Relaxed surfaces of PtPb2O6 (P42/mnm)

Miller indices refer to the conventional cell with roughly a = 4.8 Å, c = 9.9 Å. A slab's termination, or an adsorbate's site, needn't be the most stable one. Unless it was free, the lattice is the bulk crystal's, which may come from another functional.

A (110) slab (36 O, 12 Pb and 6 Pt atoms), relaxed in r2SCAN:
54
Lattice="6.8463 0 0 0 9.9737 0 0 0 25.2858" pbc="T T F"
O 0 0 7.342
O 3.423 3.484 7.916
O 3.423 6.49 7.916
Pt 0 0 9.169
O 1.267 1.501 9.243
O 5.579 1.501 9.243
Pb 3.423 1.761 9.25
Pb 0 3.319 9.206
O 1.436 4.987 9.185
Pt 3.423 4.987 9.155
O 5.411 4.987 9.185
Pb 0 6.655 9.206
Pb 3.423 8.213 9.25
O 1.267 8.473 9.243
O 5.579 8.473 9.243
O 3.423 3.464 10.498
O 3.423 6.51 10.498
O 3.423 0 10.604
O 0 0 11.23
O 0 3.426 11.379
O 0 6.547 11.379
Pt 3.423 0 12.643
Pb 0 1.644 12.643
O 2.171 1.561 12.643
O 4.675 1.561 12.643
Pb 3.423 3.345 12.643
Pt 0 4.987 12.643
O 2.004 4.987 12.643
O 4.842 4.987 12.643
Pb 3.423 6.629 12.643
Pb 0 8.329 12.643
O 2.171 8.412 12.643
O 4.675 8.412 12.643
O 0 3.426 13.907
O 0 6.547 13.907
O 0 0 14.056
O 3.423 0 14.682
O 3.423 3.464 14.788
O 3.423 6.51 14.788
O 1.267 1.501 16.043
O 5.579 1.501 16.043
Pb 3.423 1.761 16.036
Pb 3.423 8.213 16.036
O 1.267 8.473 16.043
O 5.579 8.473 16.043
Pt 0 0 16.117
Pb 0 3.319 16.079
O 1.436 4.987 16.1
Pt 3.423 4.987 16.131
O 5.411 4.987 16.1
Pb 0 6.655 16.079
O 3.423 3.484 17.37
O 3.423 6.49 17.37
O 0 0 17.944

A (101) slab (36 O, 12 Pb and 6 Pt atoms), relaxed in r2SCAN:
54
Lattice="4.841 0 0 0 11.0865 0 0 0 26.087" pbc="T T F"
O 1.761 0.176 7.179
O 0.66 5.719 7.179
O 3.988 1.754 7.505
Pb 4.617 3.766 7.516
O 3.273 7.297 7.505
Pb 2.644 9.309 7.516
O 1.747 3.124 8.288
O 0.674 8.667 8.288
Pt 2.478 1.283 8.663
Pt 4.784 6.827 8.663
O 4.099 5.041 9.188
O 3.163 10.584 9.188
O 0.887 0.784 9.859
O 1.534 6.327 9.859
Pb 2.28 4.335 10.129
Pb 0.14 9.879 10.129
O 3.243 2.384 10.18
O 4.018 7.927 10.18
O 0.77 3.712 11.514
O 1.65 9.256 11.514
Pb 4.74 1.708 11.629
Pb 2.522 7.252 11.629
O 3.256 5.255 11.918
O 4.005 10.798 11.918
O 1.705 1.05 12.727
O 0.716 6.593 12.727
Pt 0 4.745 13.044
Pt 2.421 10.288 13.044
O 4.125 2.896 13.36
O 3.136 8.44 13.36
O 1.585 4.234 14.169
O 0.836 9.778 14.169
Pb 2.319 2.238 14.458
Pb 0.101 7.781 14.458
O 3.191 0.234 14.573
O 4.071 5.777 14.573
O 0.823 1.562 15.907
O 1.598 7.105 15.907
Pb 2.561 5.154 15.958
Pb 4.701 10.698 15.958
O 3.307 3.163 16.228
O 3.954 8.706 16.228
O 0.742 4.449 16.899
O 1.679 9.992 16.899
Pt 0.057 2.663 17.424
Pt 2.363 8.206 17.424
O 4.167 0.823 17.799
O 3.094 6.366 17.799
Pb 2.197 0.18 18.571
O 1.568 2.193 18.582
Pb 0.224 5.724 18.571
O 0.853 7.736 18.582
O 4.181 3.77 18.908
O 3.081 9.313 18.908

A (211) slab (60 O, 20 Pb and 10 Pt atoms), relaxed in r2SCAN with the first 34 atoms held:
90
Lattice="10.8249 0 0 -4.33 10.206 0 0 0 25.8697" pbc="T T F"
O -0.975 2.985 10.876
O 4.966 1.433 11.072
O 2.989 6.616 11.44
O -2.851 8.211 11.441
Pb 1.082 3.22 11.527
Pb 4.33 8.323 11.527
O 5.52 10.145 11.537
O 0.686 8.256 11.651
O 7.974 5.165 12.103
O 3.14 3.276 12.217
Pb 4.33 5.097 12.227
Pb -3.247 10.2 12.227
O 0.686 5.21 12.313
O 5.671 6.805 12.314
O 8.024 1.782 12.682
O 3.14 0.23 12.878
Pt 4.33 1.837 12.935
Pt 7.577 6.94 12.935
O 5.52 3.444 12.992
O 0.636 1.892 13.187
Pb 7.577 3.68 13.643
O -1.341 7.075 13.556
O 3.644 8.67 13.557
Pb 0 8.783 13.643
O 5.52 0.398 13.653
O -3.644 8.715 13.767
O 3.644 5.624 14.218
Pb 7.577 0.454 14.343
O -1.19 3.735 14.332
Pb 0 5.557 14.343
O 7.181 5.669 14.428
O 1.341 7.264 14.429
O 3.694 2.241 14.798
O 9.635 0.689 14.994
O 5.552 7.398 7.255
O 1.583 2.223 7.393
O 5.201 4.363 7.778
Pb 2.682 4.318 8.087
Pb 5.347 9.299 8.241
O -3.303 9.654 8.181
O 5.651 0.886 8.427
O 3.504 6.256 8.588
Pt 2.12 1.085 8.735
Pt 5.383 6.08 8.738
O 9.371 1.057 8.929
O 7.479 6.043 8.895
O 3.191 2.61 9.327
Pb 5.427 2.743 9.345
O 1.363 7.715 9.271
Pb -2.334 7.962 9.374
O -1.207 9.802 9.653
O 5.557 7.785 9.782
O 1.371 4.731 9.879
O 7.526 2.804 9.967
Pb 1.033 9.724 10.008
Pb 8.659 4.656 10.148
O -0.859 6.399 10.133
O 5.277 4.755 10.269
O 1.261 1.245 10.478
O 3.225 9.932 10.543
Pt 8.685 1.354 10.739
Pt 1.046 6.512 10.767
Pt -0.025 2.32 15.13
Pt 3.284 7.368 15.103
O 1.105 3.948 15.327
O 7.399 2.429 15.391
O -0.947 9.125 15.601
O 5.189 7.481 15.737
Pb 6.495 9.224 15.721
O 1.134 0.87 15.903
Pb 3.297 4.156 15.862
O 2.959 9.149 15.99
O -1.227 6.095 16.087
O 5.537 4.078 16.216
Pb 3.233 0.931 16.525
O 5.469 1.065 16.542
Pb 6.664 5.918 16.495
O 2.967 6.165 16.599
O -0.711 2.617 16.941
O -3.149 7.837 16.975
Pt 6.54 2.589 17.134
Pt -1.053 7.8 17.131
O 0.826 7.624 17.282
O 3.009 2.788 17.443
Pb -1.017 4.581 17.628
O 7.633 4.226 17.689
Pb 1.648 9.562 17.783
O -0.871 9.517 18.092
O 7.076 1.451 18.477
O -1.222 6.482 18.615

A (100) slab (36 O, 12 Pb and 6 Pt atoms), relaxed in r2SCAN:
54
Lattice="4.841 0 0 0 9.9737 0 0 0 28.5214" pbc="T T F"
O 1.751 0 7.078
O 1.44 3.5 7.451
O 1.44 6.474 7.451
Pb 2.356 1.676 8.201
Pb 2.356 8.297 8.201
Pt 2.351 4.987 8.299
O 3.503 3.443 8.92
O 3.503 6.53 8.92
O 3.635 0 9.03
O 1.01 1.544 9.893
O 1.234 4.987 9.865
O 1.01 8.429 9.893
Pt 4.821 0 10.627
Pb 4.794 3.307 10.647
Pb 4.794 6.667 10.647
O 3.782 1.533 11.38
O 3.782 8.441 11.38
O 3.671 4.987 11.48
O 1.23 0 12.23
O 1.382 3.433 12.292
O 1.382 6.541 12.292
Pt 2.397 4.987 13.042
Pb 2.389 1.643 13.057
Pb 2.389 8.331 13.057
O 3.416 3.429 13.782
O 3.416 6.545 13.782
O 3.534 0 13.934
O 1.113 4.987 14.588
O 0.995 1.558 14.74
O 0.995 8.416 14.74
Pt 4.818 0 15.479
Pb 4.809 3.344 15.465
Pb 4.809 6.63 15.465
O 3.803 1.554 16.23
O 3.803 8.419 16.23
O 3.65 4.987 16.291
O 1.251 0 17.041
O 1.362 3.454 17.141
O 1.362 6.52 17.141
Pb 2.373 1.68 17.874
Pt 2.4 4.987 17.894
Pb 2.373 8.294 17.874
O 3.43 3.442 18.629
O 3.43 6.531 18.629
O 3.655 0 18.656
O 1.214 4.987 19.491
O 1.083 1.544 19.601
O 1.083 8.43 19.601
Pt 4.771 0 20.223
Pb 4.777 3.31 20.32
Pb 4.777 6.663 20.32
O 3.86 1.487 21.07
O 3.86 8.487 21.07
O 4.172 4.987 21.444
